Relaxed structures from a DFT study of interstitial Si in B4C (Cm)

They can include metastable forms and reference structures, such as a clean host or a free molecule. Learned potentials proposed many of the starting structures, and made any amorphous part.

A periodic cell (B252C63Si, charge -1, net moment 1 μB), relaxed in r2SCAN:
316
Lattice="1.4589 0 13.2618 -10.6971 -8.391 -4.4211 10.6971 -8.391 4.4211" pbc="T T T"
B -8.283 -9.314 -3.119
B -8.272 -7.5 -3.131
B -5.371 -9.763 -2.154
B -5.376 -7.017 -2.161
B -8.821 -8.407 -1.7
B -4.494 -11.186 -1.636
B -4.506 -5.596 -1.644
B -6.286 -11.188 -1.527
B -6.306 -5.595 -1.533
C -5.25 -8.39 -1.329
B -2.209 -11.191 -0.853
B -6.589 -8.379 -0.834
B -2.216 -5.588 -0.847
C -3.56 -5.601 -0.358
C -3.545 -11.191 -0.345
C -7.934 -8.388 -0.341
C -2.636 -13.987 -0.025
B -0.002 -11.182 0.004
B -4.369 -8.394 -0.013
C -2.637 -8.387 -0.033
B -0.006 -5.585 0.01
C -2.656 -2.803 -0.045
B 0.916 -15.343 0.463
B -3.493 -12.553 0.521
B 0.871 -12.622 0.524
B -7.816 -9.763 0.536
B -3.482 -9.825 0.512
B 0.869 -9.747 0.528
B -7.905 -7.02 0.528
B -3.507 -6.956 0.513
B 0.863 -7.021 0.534
B -3.521 -4.24 0.499
B 0.86 -4.148 0.543
B 0.907 -1.457 0.476
B -0.529 -15.866 1.34
B -1.975 -14.892 1.331
B -1.986 -13.089 1.342
B 2.379 -12.089 1.345
B -6.288 -10.327 1.332
B 2.377 -10.286 1.347
B -1.985 -9.281 1.34
B -1.997 -7.483 1.338
B -6.384 -6.498 1.335
B -2.011 -3.707 1.319
B -1.993 -1.909 1.324
B -0.539 -0.934 1.346
B -0.572 -12.093 1.432
B -0.571 -10.275 1.434
B -4.914 -9.31 1.415
B -4.953 -7.489 1.417
B -0.579 -6.492 1.436
B 2.369 -6.479 1.355
B -0.586 -4.675 1.437
B 2.361 -4.671 1.365
B 1.005 -15.351 2.196
B -3.465 -4.235 2.236
B 0.98 -1.469 2.232
B -3.418 -12.567 2.27
B 0.937 -12.611 2.275
B 5.318 -12.564 2.259
B -7.624 -9.775 2.284
B -3.415 -9.811 2.263
B 0.943 -9.761 2.275
B 5.315 -9.811 2.272
B -7.812 -7.027 2.276
B -3.442 -6.971 2.262
B 0.934 -7.002 2.28
B 5.314 -6.966 2.281
B 5.325 -4.217 2.27
B 0.907 -4.129 2.315
B -2.59 -2.84 2.736
B -2.545 -13.989 2.79
B 1.817 -11.186 2.791
B -2.559 -8.385 2.784
B 6.195 -8.388 2.79
B 1.802 -5.574 2.798
B 0.021 -11.186 2.905
B -4.361 -8.395 2.889
B 4.395 -8.39 2.911
B 0.007 -5.574 2.905
C 1.052 -14.003 3.084
C -3.283 -11.186 3.085
C 5.44 -11.191 3.08
C -7.739 -8.417 3.073
C 1.073 -8.385 3.1
C -3.315 -5.601 3.085
C 5.452 -5.589 3.103
B -9.238 -8.579 3.169
C 0.988 -2.784 3.17
B -0.287 -14.005 3.592
B -4.613 -11.192 3.585
B 4.104 -11.183 3.57
B -0.271 -8.377 3.569
B 8.493 -8.395 3.562
B -4.652 -5.591 3.568
B 4.107 -5.592 3.576
C -1.779 -2.876 4.029
B -0.274 -2.579 4.042
C -1.628 -13.967 4.105
C -5.943 -11.198 4.101
C 2.767 -11.178 4.08
C -1.609 -8.386 4.074
C 7.152 -8.393 4.071
C -5.987 -5.589 4.078
C 2.768 -5.596 4.079
B 1.923 -13.977 4.421
C 3.661 -13.984 4.384
B -2.431 -11.179 4.419
C -0.697 -11.179 4.4
B 6.308 -11.192 4.4
B -6.89 -8.386 4.399
C -5.102 -8.391 4.373
B 1.941 -8.383 4.421
C 3.674 -8.388 4.399
B -2.448 -5.605 4.413
C -0.711 -5.59 4.39
B 6.33 -5.598 4.418
B 1.986 -2.804 4.405
C 3.697 -2.806 4.382
B 2.815 -12.539 4.938
B -5.946 -9.815 4.929
B 2.81 -9.82 4.944
B 7.188 -9.758 4.93
B -1.561 -9.741 4.94
B -5.951 -6.965 4.924
B -1.563 -7.027 4.937
B 2.819 -6.95 4.946
B 7.204 -7.036 4.941
B -1.606 -4.168 4.918
B 2.851 -4.239 4.947
B -1.559 -12.604 4.953
C -0.324 -1.628 5.248
B 4.319 -13.086 5.749
B -4.434 -9.283 5.747
B -4.436 -7.494 5.748
B -0.051 -12.07 5.772
B 5.732 -12.104 5.822
B -3.009 -10.266 5.843
B -0.054 -10.273 5.765
B 5.737 -10.284 5.831
B -7.389 -9.301 5.84
B 4.321 -9.29 5.761
B -7.392 -7.477 5.841
B 4.33 -7.489 5.766
B -3.011 -6.512 5.846
B -0.054 -6.483 5.754
B 5.76 -6.504 5.849
B -0.052 -4.674 5.75
B 5.772 -4.699 5.847
B 4.371 -3.72 5.755
B -0.076 -15.706 5.932
B 1.366 -14.809 5.91
B 1.384 -13.036 5.858
B -3.007 -12.085 5.858
B 1.369 -9.289 5.853
B 1.371 -7.472 5.851
B -3.021 -4.699 5.858
B 1.427 -3.717 5.866
B 1.565 -1.9 5.978
B 0.363 -0.614 6.191
B -1.492 -12.586 6.702
B 2.902 -12.549 6.691
B -5.862 -9.811 6.675
B -1.492 -9.751 6.689
B 2.885 -9.808 6.693
B 7.254 -9.777 6.67
B -5.864 -6.972 6.672
B -1.487 -7.012 6.684
B 2.892 -6.968 6.695
B 7.273 -7.021 6.688
B -1.5 -4.173 6.681
B 2.931 -4.234 6.699
B 10.835 -8.392 7.076
B 3.767 -13.984 7.206
B -0.616 -11.169 7.213
B -4.989 -8.391 7.193
B 3.759 -8.39 7.215
B -0.614 -5.585 7.199
B 3.857 -2.826 7.205
B 1.986 -13.962 7.339
B -2.412 -11.171 7.32
B 6.323 -11.194 7.292
B -6.776 -8.395 7.292
B 1.964 -8.385 7.322
B -2.411 -5.596 7.316
B 6.353 -5.599 7.325
B 2.06 -2.819 7.356
C -5.725 -11.178 7.515
C 3.018 -11.179 7.519
C -1.351 -8.38 7.516
C 7.328 -8.396 7.493
C -5.722 -5.601 7.503
C 3.03 -5.601 7.526
C -1.35 -2.791 7.512
C -1.391 -13.92 7.571
B 1.674 -11.186 7.993
B -2.697 -8.384 7.98
B 6.005 -8.391 7.995
B 1.68 -5.588 7.985
C 0.335 -11.177 8.502
C -4.036 -8.391 8.484
C 4.68 -8.388 8.528
C 0.339 -5.589 8.489
C 1.248 -13.975 8.821
B -4.855 -11.186 8.835
C -3.126 -11.185 8.812
B 3.877 -11.184 8.845
C 5.608 -11.185 8.812
B -9.205 -8.399 8.779
C -7.475 -8.399 8.77
B -0.486 -8.383 8.838
C 1.246 -8.383 8.816
Si 10.104 -8.43 8.763
B -4.853 -5.592 8.822
C -3.124 -5.592 8.806
C 5.618 -5.599 8.829
B -0.472 -2.792 8.833
C 1.275 -2.788 8.823
B -0.483 -13.97 8.858
B 8.107 -8.378 8.897
B 3.886 -5.594 8.852
B 8.754 -9.983 9.341
B -3.981 -7.029 9.348
B 0.41 -15.413 9.377
B -3.995 -12.624 9.368
B 4.749 -12.622 9.364
B 0.384 -12.538 9.369
B 0.386 -9.818 9.364
B 4.737 -9.752 9.378
B -3.981 -9.75 9.356
B 4.742 -7.027 9.384
B 0.385 -6.946 9.36
B -3.986 -4.156 9.354
B 0.395 -4.229 9.356
B 4.767 -4.162 9.376
B 0.386 -1.341 9.367
B 9.044 -6.893 9.458
B 1.897 -14.87 10.186
B 1.89 -13.075 10.183
B -2.477 -12.085 10.181
B 6.256 -12.088 10.184
B -2.477 -10.284 10.18
B 6.225 -10.285 10.213
B 1.89 -9.284 10.186
B 1.889 -7.482 10.186
B -5.418 -6.502 10.245
B -2.48 -6.492 10.176
B 6.234 -6.484 10.218
B -2.479 -4.693 10.174
B 6.265 -4.694 10.203
B 1.894 -3.694 10.186
B 1.892 -1.895 10.188
B -1.053 -14.882 10.277
B -1.054 -13.066 10.284
B 3.306 -12.095 10.278
B -5.414 -10.283 10.26
B 3.3 -10.283 10.282
B -1.057 -9.294 10.269
B 7.594 -9.274 10.345
B -1.058 -7.477 10.268
B 7.618 -7.466 10.332
B 3.304 -6.492 10.285
B 3.312 -4.678 10.278
B -1.053 -3.708 10.26
B -1.06 -1.893 10.264
B 0.46 -15.392 11.112
B 4.824 -12.612 11.112
B 0.46 -12.55 11.117
B 9.308 -9.854 11.05
B 0.457 -9.805 11.113
B 4.803 -9.768 11.129
B 0.455 -6.96 11.112
B 4.808 -7.009 11.132
B 0.456 -4.221 11.108
B 4.826 -4.165 11.121
B 0.452 -1.378 11.105
B 9.132 -6.914 11.195
B 1.335 -13.97 11.627
B 5.691 -11.192 11.639
B 1.329 -8.383 11.632
B 1.326 -2.802 11.625
B -0.458 -13.976 11.749
B -0.464 -8.384 11.739
B 5.684 -5.588 11.65
B -0.471 -2.801 11.733
B 3.898 -11.193 11.752
B 8.236 -8.361 11.78
B 9.991 -8.321 11.787
B 3.895 -5.582 11.759
C 0.594 -11.175 11.942
C 0.587 -5.59 11.943
C 4.945 -8.389 11.953
B 3.631 -13.973 12.386
B 7.998 -11.174 12.403
B 3.605 -8.382 12.431
B 3.625 -2.811 12.397
B 7.967 -5.58 12.454
C 2.298 -13.963 12.899
C 6.66 -11.182 12.917
C 2.268 -8.384 12.93
C 6.625 -5.597 12.939
C 2.287 -2.82 12.896
C 11.024 -8.36 12.988
C 3.185 -11.187 13.243
B 5.813 -8.389 13.276
C 7.542 -8.389 13.254
C 3.18 -5.584 13.251
B 6.695 -9.823 13.79
B 6.686 -6.953 13.8
B 8.21 -9.288 14.605
B 8.209 -7.483 14.61
B 5.264 -13.078 14.678
B 5.254 -9.297 14.704
B 5.248 -7.478 14.709
B 5.262 -3.701 14.695
C 11.289 -8.388 16.332

A periodic cell (B252C63Si, charge +1, net moment 1 μB), relaxed in r2SCAN with forces of up to 0.12 eV/Å left:
316
Lattice="1.4589 0 13.2618 -10.6971 -8.391 -4.4211 10.6971 -8.391 4.4211" pbc="T T T"
B -8.258 -9.296 -3.136
B -8.259 -7.486 -3.136
B -5.372 -9.764 -2.152
B -5.372 -7.017 -2.152
B -8.793 -8.391 -1.708
B -4.496 -11.186 -1.63
B -4.496 -5.596 -1.63
B -6.292 -11.189 -1.527
B -6.292 -5.593 -1.527
C -5.26 -8.391 -1.322
B -2.211 -11.184 -0.845
B -6.595 -8.39 -0.816
B -2.211 -5.597 -0.845
C -3.55 -11.19 -0.339
C -7.947 -8.391 -0.327
C -3.55 -5.592 -0.339
C -2.628 -13.987 -0.018
B 0 -11.183 0.005
B -4.376 -8.391 -0.007
C -2.642 -8.391 -0.027
B 0 -5.598 0.004
C -2.628 -2.794 -0.018
B 0.922 -15.336 0.465
B 0.875 -12.62 0.523
B -3.493 -12.549 0.526
B -7.892 -9.78 0.528
B -3.502 -9.827 0.52
B 0.87 -9.749 0.529
B -7.892 -7.002 0.528
B -3.502 -6.955 0.52
B 0.871 -7.032 0.53
B -3.493 -4.233 0.526
B 0.875 -4.162 0.523
B 0.922 -1.446 0.465
B -1.968 -14.886 1.344
B -1.985 -13.083 1.348
B 2.384 -12.087 1.347
B -6.363 -10.306 1.329
B -1.996 -9.29 1.344
B -1.997 -7.491 1.344
B -6.363 -6.476 1.33
B 2.383 -4.694 1.347
B -1.985 -3.699 1.348
B -1.968 -1.895 1.344
B -0.521 -15.859 1.358
B -0.569 -12.093 1.435
B -0.573 -10.276 1.436
B 2.379 -10.286 1.351
B -4.949 -9.301 1.421
B -4.949 -7.48 1.421
B -0.573 -6.506 1.436
B 2.379 -6.496 1.351
B -0.57 -4.689 1.435
B -0.521 -0.923 1.358
B 1.019 -15.34 2.197
B 1.02 -1.441 2.198
B -3.423 -12.559 2.276
B 0.941 -12.605 2.274
B 5.329 -12.563 2.275
B -7.77 -9.783 2.273
B -3.435 -9.811 2.268
B 0.944 -9.762 2.277
B 5.324 -9.814 2.289
B -7.77 -6.998 2.273
B -3.435 -6.97 2.268
B 0.945 -7.019 2.277
B 5.324 -6.968 2.289
B -3.423 -4.222 2.275
B 0.941 -4.176 2.274
B 5.329 -4.218 2.276
B -2.549 -13.979 2.795
B 1.821 -11.183 2.792
B -2.563 -8.39 2.788
B 6.205 -8.391 2.802
B 1.821 -5.598 2.792
B -2.549 -2.803 2.795
B 0.024 -11.182 2.908
B -4.363 -8.391 2.895
B 4.404 -8.391 2.923
B 0.024 -5.6 2.908
C 1.066 -13.996 3.089
C -3.294 -11.183 3.096
C 5.469 -11.192 3.106
C -7.696 -8.391 3.078
C 1.078 -8.39 3.106
C -3.294 -5.597 3.096
C 5.468 -5.59 3.106
C 1.066 -2.786 3.089
B -9.169 -8.39 3.158
B -0.284 -13.96 3.562
B -4.633 -11.185 3.58
B 4.123 -11.172 3.568
B -0.268 -8.39 3.573
B 8.501 -8.391 3.562
B -4.633 -5.596 3.58
B 4.123 -5.608 3.568
B -0.284 -2.82 3.563
C -1.621 -13.953 4.103
C -5.971 -11.195 4.081
C 2.784 -11.164 4.069
C -1.61 -8.391 4.073
C 7.166 -8.391 4.084
C -5.971 -5.587 4.081
C 2.784 -5.618 4.068
C -1.621 -2.829 4.103
C 3.679 -13.972 4.383
B 1.954 -13.939 4.406
B -2.432 -11.174 4.421
C -0.696 -11.174 4.4
B 6.338 -11.183 4.425
B -6.854 -8.391 4.397
C -5.087 -8.391 4.378
B 1.95 -8.391 4.425
C 3.685 -8.391 4.408
B -2.432 -5.608 4.421
C -0.697 -5.607 4.4
B 6.338 -5.599 4.425
B 1.954 -2.843 4.406
C 3.68 -2.81 4.383
B 2.857 -12.509 4.933
B -5.937 -9.819 4.927
B 2.827 -9.82 4.948
B -1.559 -9.741 4.943
B -5.937 -6.963 4.927
B -1.559 -7.041 4.943
B 2.827 -6.962 4.948
B 2.857 -4.272 4.933
B -1.553 -12.592 4.952
B 7.213 -9.746 4.952
B 7.213 -7.035 4.953
B -1.553 -4.189 4.952
B 4.347 -13.066 5.756
B 1.415 -12.973 5.846
B -0.04 -12.05 5.768
B -3.003 -10.266 5.848
B -0.05 -10.266 5.768
B -7.381 -9.302 5.834
B -4.426 -9.286 5.75
B 4.338 -9.29 5.771
B -7.381 -7.48 5.834
B -4.427 -7.495 5.75
B 4.337 -7.491 5.771
B -3.003 -6.516 5.848
B -0.049 -6.516 5.768
B -0.041 -4.731 5.768
B 1.416 -3.809 5.846
B 4.347 -3.716 5.756
B -0.115 -15.454 5.926
B 1.418 -14.703 5.895
B -3.001 -12.084 5.859
B 5.767 -12.089 5.853
B 5.766 -10.274 5.859
B 1.381 -9.296 5.857
B 1.381 -7.486 5.858
B 5.766 -6.508 5.859
B -3.002 -4.697 5.859
B 5.767 -4.693 5.854
B 1.417 -2.08 5.895
B -0.112 -1.326 5.924
B -1.482 -12.583 6.7
B 2.927 -12.523 6.696
B -5.856 -9.811 6.674
B -1.488 -9.752 6.694
B 2.899 -9.807 6.698
B 7.286 -9.764 6.704
B -5.856 -6.97 6.674
B -1.488 -7.029 6.694
B 2.898 -6.975 6.698
B 7.286 -7.018 6.705
B 2.928 -4.258 6.696
B -1.482 -4.198 6.699
B 10.87 -8.391 7.096
B 3.793 -13.965 7.207
B -0.607 -11.167 7.216
B -4.983 -8.391 7.195
B 3.77 -8.391 7.217
B -0.608 -5.614 7.216
B 3.793 -2.816 7.207
B 2.011 -13.934 7.347
B -2.405 -11.172 7.324
B 6.353 -11.186 7.33
B -6.771 -8.391 7.286
B 1.974 -8.391 7.328
B -2.404 -5.61 7.324
B 6.353 -5.596 7.33
B 2.011 -2.848 7.347
C -5.713 -11.18 7.51
C 3.034 -11.17 7.529
C -1.352 -8.39 7.527
C 7.388 -8.391 7.535
C -5.713 -5.601 7.51
C 3.034 -5.612 7.529
C -1.382 -13.921 7.573
C -1.382 -2.86 7.573
B 1.687 -11.174 8.002
B -2.697 -8.39 7.993
B 6.037 -8.39 7.995
B 1.687 -5.607 8.001
C 0.344 -11.179 8.502
C -4.036 -8.391 8.492
C 4.708 -8.391 8.517
C 0.344 -5.603 8.502
C 1.259 -13.968 8.821
B -4.846 -11.191 8.831
C -3.117 -11.187 8.816
C 5.621 -11.185 8.825
B -9.201 -8.391 8.784
C -7.466 -8.391 8.764
B -0.484 -8.391 8.845
C 1.25 -8.39 8.821
Si 10.186 -8.39 8.816
B -4.846 -5.591 8.831
C -3.117 -5.595 8.815
C 5.621 -5.596 8.825
C 1.259 -2.814 8.82
B -0.477 -13.968 8.864
B 3.891 -11.183 8.851
B 8.17 -8.391 8.92
B 3.891 -5.599 8.851
B -0.477 -2.814 8.864
B 0.406 -15.412 9.365
B -3.986 -12.624 9.372
B 4.765 -12.623 9.369
B 0.392 -12.534 9.372
B -3.975 -9.752 9.357
B 0.39 -9.823 9.369
B 4.747 -9.749 9.378
B -3.975 -7.03 9.357
B 0.39 -6.958 9.37
B 4.747 -7.032 9.377
B -3.987 -4.158 9.372
B 0.392 -4.248 9.372
B 4.765 -4.158 9.37
B 0.405 -1.369 9.365
B 9.037 -9.911 9.456
B 9.037 -6.87 9.456
B 1.905 -14.876 10.181
B 1.898 -13.076 10.186
B -2.472 -12.086 10.188
B 6.27 -12.09 10.196
B -2.473 -10.285 10.187
B 6.23 -10.296 10.201
B 1.895 -9.29 10.19
B 1.894 -7.491 10.191
B -2.473 -6.496 10.187
B 6.23 -6.486 10.201
B -2.473 -4.696 10.188
B 6.27 -4.691 10.196
B 1.898 -3.705 10.186
B 1.904 -1.905 10.181
B -1.05 -14.885 10.279
B -1.048 -13.066 10.288
B 3.317 -12.096 10.277
B -5.408 -10.286 10.253
B 3.31 -10.281 10.284
B -1.053 -9.299 10.277
B 7.612 -9.313 10.318
B -1.054 -7.483 10.277
B 7.611 -7.469 10.318
B -5.408 -6.496 10.253
B 3.31 -6.501 10.283
B 3.316 -4.686 10.278
B -1.048 -3.716 10.288
B -1.051 -1.897 10.279
C 11.231 -8.389 10.793
B 0.469 -15.4 11.108
B 0.466 -12.553 11.121
B 4.833 -12.614 11.117
B 0.46 -9.811 11.118
B 4.816 -9.767 11.129
B 0.46 -6.97 11.119
B 4.816 -7.015 11.129
B 0.466 -4.228 11.121
B 4.833 -4.168 11.118
B 0.468 -1.382 11.107
B 9.048 -9.878 11.203
B 9.046 -6.903 11.204
B 1.342 -13.975 11.625
B 5.693 -11.191 11.645
B 1.333 -8.391 11.636
B 5.693 -5.591 11.645
B 1.342 -2.806 11.625
B -0.462 -8.391 11.746
B -0.451 -13.98 11.752
B 3.904 -11.192 11.753
B 8.212 -8.391 11.799
B 9.929 -8.39 11.846
B 3.904 -5.591 11.753
B -0.452 -2.803 11.752
C 0.592 -11.182 11.947
C 0.592 -5.599 11.947
C 4.956 -8.39 11.956
B 3.639 -13.97 12.389
B 3.612 -8.391 12.428
B 3.639 -2.811 12.389
B 7.972 -11.23 12.466
B 7.972 -5.551 12.467
C 2.303 -13.963 12.899
C 6.63 -11.181 12.939
C 2.275 -8.391 12.929
C 6.63 -5.601 12.939
C 2.303 -2.819 12.899
C 11.022 -8.391 12.982
C 3.189 -11.186 13.243
C 3.189 -5.595 13.243
B 5.813 -8.391 13.286
C 7.537 -8.39 13.274
B 6.692 -9.827 13.808
B 6.691 -6.955 13.808
B 8.215 -9.295 14.617
B 8.215 -7.486 14.618
B 5.269 -13.075 14.692
B 5.257 -9.3 14.718
B 5.257 -7.483 14.718
B 5.269 -3.707 14.692
C 11.299 -8.391 16.334

A periodic cell (B252C63Si, charge +3, net moment 1 μB), relaxed in r2SCAN:
316
Lattice="1.4589 0 13.2618 -10.6971 -8.391 -4.4211 10.6971 -8.391 4.4211" pbc="T T T"
B -8.399 -9.31 -3.101
B -8.398 -7.471 -3.101
B -5.306 -9.79 -2.116
B -5.301 -6.987 -2.119
Si -6.905 -8.394 -1.978
B -4.472 -11.212 -1.618
B -8.969 -8.391 -1.602
B -4.47 -5.566 -1.62
B -6.286 -11.215 -1.499
B -6.285 -5.565 -1.503
C -5.188 -8.384 -1.249
B -2.186 -11.213 -0.856
B -2.186 -5.568 -0.857
C -3.526 -11.202 -0.338
C -7.818 -8.393 -0.334
C -3.526 -5.58 -0.339
C -2.643 -13.988 -0.025
B -4.208 -8.392 -0.037
C -2.551 -8.39 -0.015
C -2.643 -2.793 -0.025
B -6.154 -8.372 0.073
B 0.82 -15.32 0.514
B -3.494 -12.561 0.527
B 0.873 -12.616 0.523
B -3.459 -9.855 0.518
B -7.902 -9.774 0.51
B 0.879 -9.748 0.528
B -7.904 -7.011 0.509
B 0.879 -7.033 0.528
B -3.457 -6.927 0.517
B -3.494 -4.221 0.526
B 0.873 -4.165 0.524
B 0.819 -1.462 0.514
B -2.009 -14.884 1.343
B -1.991 -13.087 1.348
B 2.381 -12.086 1.348
B -6.4 -10.293 1.294
B 2.386 -10.286 1.348
B -1.973 -9.299 1.349
B -1.972 -7.483 1.349
B -6.402 -6.493 1.286
B 2.386 -6.495 1.348
B 2.38 -4.696 1.349
B -1.99 -3.695 1.348
B -2.009 -1.897 1.343
B -0.603 -15.874 1.431
B -0.571 -12.094 1.432
B -0.56 -10.281 1.44
B -4.937 -9.286 1.379
B -4.934 -7.5 1.378
B -0.56 -6.501 1.44
B -0.571 -4.688 1.433
B -0.603 -0.908 1.431
B 0.903 -15.34 2.281
B -3.431 -12.565 2.273
B 0.942 -12.603 2.27
B 5.33 -12.547 2.275
B -7.817 -9.765 2.267
B -3.416 -9.827 2.273
B 0.95 -9.764 2.278
B 5.322 -9.81 2.272
B -7.817 -7.018 2.265
B -3.417 -6.954 2.273
B 0.95 -7.018 2.278
B 5.322 -6.97 2.272
B -3.431 -4.216 2.273
B 0.942 -4.178 2.271
B 5.329 -4.232 2.276
B 0.902 -1.442 2.281
B -2.56 -13.985 2.793
B 1.823 -11.187 2.794
B -2.564 -8.391 2.794
B 6.196 -8.39 2.791
B 1.823 -5.596 2.795
B -2.56 -2.796 2.792
B 0.026 -11.187 2.907
B -4.369 -8.392 2.892
B 4.399 -8.391 2.905
B 0.026 -5.596 2.907
C 1.057 -13.979 3.096
C -3.306 -11.186 3.095
C 5.451 -11.186 3.1
C -7.676 -8.391 3.081
C 1.072 -8.391 3.104
C -3.305 -5.595 3.095
C 5.451 -5.595 3.1
C 1.058 -2.803 3.097
B -0.286 -13.959 3.589
B -4.64 -11.21 3.598
B 4.109 -11.156 3.58
B -9.021 -8.392 3.574
B -0.271 -8.391 3.581
B 8.475 -8.39 3.568
B -4.64 -5.572 3.598
B 4.109 -5.625 3.581
B -0.285 -2.822 3.589
C -1.62 -13.984 4.087
C -5.985 -11.183 4.077
C 2.77 -11.185 4.083
C -1.618 -8.391 4.078
C 7.141 -8.391 4.083
C -5.985 -5.6 4.076
C 2.77 -5.597 4.083
C -1.62 -2.799 4.087
B 1.926 -13.973 4.411
C 3.671 -13.967 4.385
B -2.431 -11.183 4.422
C -0.698 -11.185 4.396
B 6.321 -11.184 4.42
B -6.812 -8.391 4.415
C -5.082 -8.392 4.387
B 1.945 -8.391 4.422
C 3.678 -8.391 4.397
B -2.431 -5.599 4.421
C -0.699 -5.597 4.396
B 6.321 -5.598 4.42
B 1.926 -2.809 4.413
C 3.671 -2.813 4.389
B -1.563 -12.62 4.947
B 2.817 -12.54 4.938
B -5.935 -9.827 4.941
B 2.817 -9.824 4.948
B -1.558 -9.749 4.945
B 7.186 -9.748 4.946
B -5.935 -6.955 4.94
B -1.558 -7.033 4.945
B 2.817 -6.958 4.948
B 7.187 -7.034 4.946
B -1.563 -4.162 4.947
B 2.817 -4.242 4.939
B -0.059 -15.882 5.762
B 1.361 -14.894 5.847
B 1.372 -13.076 5.849
B 4.337 -13.077 5.754
B -0.05 -12.084 5.764
B 5.756 -12.096 5.849
B -0.047 -10.284 5.764
B -7.379 -9.301 5.85
B -4.423 -9.291 5.759
B 4.327 -9.291 5.766
B -7.38 -7.481 5.85
B -4.423 -7.49 5.759
B 4.327 -7.491 5.766
B -0.047 -6.498 5.763
B -0.051 -4.697 5.764
B 5.755 -4.687 5.85
B 4.336 -3.706 5.757
B 1.361 -1.89 5.849
B -0.058 -0.9 5.762
B -3.004 -12.092 5.855
B -3.002 -10.275 5.854
B 5.745 -10.28 5.854
B 1.375 -9.3 5.854
B 1.375 -7.483 5.854
B -3.001 -6.507 5.854
B 5.746 -6.502 5.854
B -3.004 -4.69 5.854
B 1.372 -3.708 5.85
B -1.486 -12.609 6.695
B 2.902 -12.565 6.688
B -5.859 -9.811 6.691
B -1.482 -9.764 6.694
B 2.893 -9.815 6.695
B 7.259 -9.765 6.696
B -5.859 -6.969 6.69
B -1.482 -7.017 6.694
B 2.892 -6.968 6.695
B 7.26 -7.017 6.697
B -1.486 -4.172 6.694
B 2.9 -4.219 6.69
B 3.778 -13.997 7.204
B -0.608 -11.186 7.212
B -4.982 -8.39 7.209
B 3.768 -8.391 7.214
B -0.608 -5.595 7.212
B 3.776 -2.788 7.206
B 1.971 -13.989 7.318
B -2.404 -11.185 7.321
B 6.341 -11.19 7.326
B -6.78 -8.39 7.313
B 1.972 -8.392 7.324
B 10.666 -8.391 7.334
B -2.404 -5.597 7.321
B 6.341 -5.593 7.326
B 1.971 -2.795 7.32
C -1.356 -13.984 7.517
C -5.73 -11.177 7.528
C 3.024 -11.198 7.515
C -1.34 -8.391 7.52
C 7.389 -8.391 7.52
C -5.73 -5.604 7.528
C 3.024 -5.586 7.517
C -1.355 -2.798 7.518
B 1.682 -11.181 7.997
B -2.683 -8.39 7.972
B 6.047 -8.39 7.999
B 1.681 -5.6 7.997
C 0.342 -11.186 8.501
C -4.021 -8.39 8.505
C 4.711 -8.391 8.508
C 0.342 -5.595 8.5
B -0.485 -13.986 8.836
C 1.251 -13.988 8.812
B -4.864 -11.18 8.843
C -3.123 -11.179 8.818
B 3.891 -11.192 8.841
C 5.622 -11.191 8.817
C -7.517 -8.391 8.804
B -0.474 -8.391 8.843
C 1.257 -8.391 8.814
B 8.249 -8.391 8.846
C 9.978 -8.391 8.822
B -4.864 -5.602 8.842
C -3.123 -5.601 8.816
B 3.891 -5.591 8.841
C 5.623 -5.59 8.818
B -0.484 -2.795 8.836
C 1.25 -2.794 8.812
B 0.388 -15.423 9.362
B -3.989 -12.625 9.367
B 4.761 -12.626 9.366
B 0.391 -12.548 9.359
B -3.939 -9.756 9.353
B 0.401 -9.827 9.363
B 4.763 -9.754 9.367
B 9.127 -9.83 9.369
B -3.937 -7.024 9.352
B 0.401 -6.955 9.363
B 4.764 -7.028 9.368
B 9.126 -6.953 9.369
B -3.988 -4.155 9.366
B 0.39 -4.233 9.359
B 4.761 -4.156 9.367
B 0.388 -1.359 9.362
B 1.896 -14.886 10.182
B 1.898 -13.086 10.181
B -2.47 -12.095 10.185
B 6.273 -12.094 10.185
B -2.444 -10.295 10.188
B 6.272 -10.292 10.187
B 1.912 -9.292 10.178
B 1.912 -7.49 10.178
B -2.442 -6.483 10.185
B 6.273 -6.489 10.188
B -2.47 -4.683 10.183
B 6.273 -4.688 10.186
B 1.899 -3.696 10.181
B 1.896 -1.895 10.182
B -1.056 -14.895 10.271
B -1.052 -13.079 10.269
B 3.319 -12.101 10.276
B -5.407 -10.278 10.305
B 3.323 -10.284 10.274
B -1.033 -9.298 10.28
B 7.689 -9.301 10.279
B -1.033 -7.483 10.279
B 7.688 -7.481 10.28
B -5.405 -6.505 10.304
B 3.324 -6.498 10.274
B 3.319 -4.681 10.277
B -1.052 -3.701 10.269
B -1.057 -1.886 10.271
B 0.459 -15.407 11.11
B 0.463 -12.562 11.109
B 4.836 -12.613 11.117
B 0.483 -9.815 11.11
B 4.838 -9.768 11.115
B 9.208 -9.813 11.116
B 0.483 -6.966 11.11
B 4.839 -7.014 11.116
B 9.208 -6.968 11.116
B 0.463 -4.219 11.109
B 4.836 -4.169 11.118
B 0.459 -1.374 11.111
B 1.33 -13.984 11.625
B 5.712 -11.192 11.633
B 1.363 -8.391 11.624
B 10.085 -8.391 11.631
B 5.712 -5.589 11.634
B 1.33 -2.798 11.625
B -0.463 -13.986 11.743
B 3.916 -11.189 11.748
B -0.416 -8.391 11.741
B 8.287 -8.391 11.749
B 3.916 -5.593 11.748
B -0.463 -2.796 11.744
C 0.61 -11.186 11.934
C 4.971 -8.391 11.936
C 0.611 -5.594 11.934
B 3.612 -13.962 12.388
B 7.998 -11.181 12.413
B 3.632 -8.391 12.418
B 7.998 -5.599 12.414
B 3.612 -2.82 12.388
C 2.28 -13.978 12.918
C 6.66 -11.194 12.925
C 2.293 -8.391 12.926
C 11.037 -8.391 12.919
C 6.66 -5.587 12.927
C 2.28 -2.804 12.918
C 3.196 -11.186 13.24
C 7.568 -8.39 13.238
C 3.196 -5.595 13.241
B 1.466 -11.184 13.262
B 5.835 -8.391 13.26
B 1.466 -5.598 13.262
B 6.707 -9.827 13.787
B 6.707 -6.954 13.787
B 8.218 -9.29 14.606
B 8.218 -7.49 14.606
B 5.268 -13.06 14.703
B 5.265 -9.299 14.694
B 5.264 -7.482 14.695
B 5.267 -3.721 14.706
C 11.281 -8.39 16.357
B 12.137 -8.391 17.673
